Relaxed surfaces of GdIn13Se21 (P1)

Miller indices refer to the conventional cell with roughly a = 10.6 Å, b = 10.6 Å, c = 9.6 Å, alpha = 90.0°, beta = 90.0°, gamma = 120.4°. A slab's termination, or an adsorbate's site, needn't be the most stable one. Unless it was free, the lattice is the bulk crystal's, which may come from another functional.

A (001) slab (2 Gd, 26 In and 42 Se atoms, net moment 14 μB), relaxed in r2SCAN+rVV10 with the first 28 atoms held:
70
Lattice="10.4881 0 0 -5.1633 9.2436 0 0 0 31.8129" pbc="T T F"
Gd -0.007 0.026 12.729
In 6.812 1.465 12.915
In -0.797 4.141 12.899
In 3.065 2.866 13.023
In 5.996 5.483 13.021
In -1.357 8.1 12.951
In 2.389 6.832 13.164
Se 2.329 0.667 14.201
Se 9.068 1.972 14.218
Se 1.495 4.615 14.206
Se -2.175 5.959 14.237
Se 5.371 3.251 14.251
Se 0.848 8.609 14.318
Se 4.599 7.145 14.497
Se -0.629 4.167 17.316
Se 0.014 0.194 17.418
Se 6.778 1.518 17.435
Se 3.101 2.894 17.378
Se -1.437 8.133 17.359
Se 6.108 5.476 17.467
Se 2.316 6.768 17.548
In 2.326 0.751 18.657
In 9.078 2.075 18.671
In -2.07 5.955 18.66
In 4.624 7.303 18.749
In 0.822 8.619 18.708
In 5.336 3.337 18.776
In 1.563 4.553 18.837
Se -0.627 4.063 7.678
Se -1.428 8.037 7.731
Se 0.017 0.09 7.794
Se 6.778 1.419 7.816
Se 3.105 2.789 7.761
Se 6.1 5.384 7.836
Se 2.328 6.669 7.931
In 2.327 0.647 9.036
In 9.082 1.976 9.044
In -2.066 5.851 9.016
In 4.629 7.206 9.135
In 0.824 8.519 9.086
In 5.338 3.243 9.152
In 1.564 4.452 9.206
Se 0.758 2.063 10.849
Se 4.443 0.517 10.968
Se 7.482 3.198 10.99
Se 3.742 4.502 11.048
Se -0.149 5.856 10.963
Se -3.85 7.191 11.046
Se 2.949 8.468 11.121
Se 0.762 2.153 20.479
Se 4.447 0.615 20.588
Se 7.487 3.284 20.617
Se -0.155 5.963 20.595
Se 3.738 4.6 20.661
Se -3.863 7.275 20.683
Se 2.951 8.546 20.754
Gd -0.009 0.116 22.372
In 6.809 1.552 22.539
In -0.811 4.23 22.51
In 3.053 2.947 22.619
In -1.353 8.181 22.562
In 5.994 5.589 22.678
In 2.398 6.926 22.815
Se 2.338 0.751 23.819
Se 9.063 2.067 23.848
Se 1.489 4.695 23.817
Se 5.355 3.338 23.865
Se -2.166 6.048 23.875
Se 0.84 8.7 23.951
Se 4.599 7.244 24.165
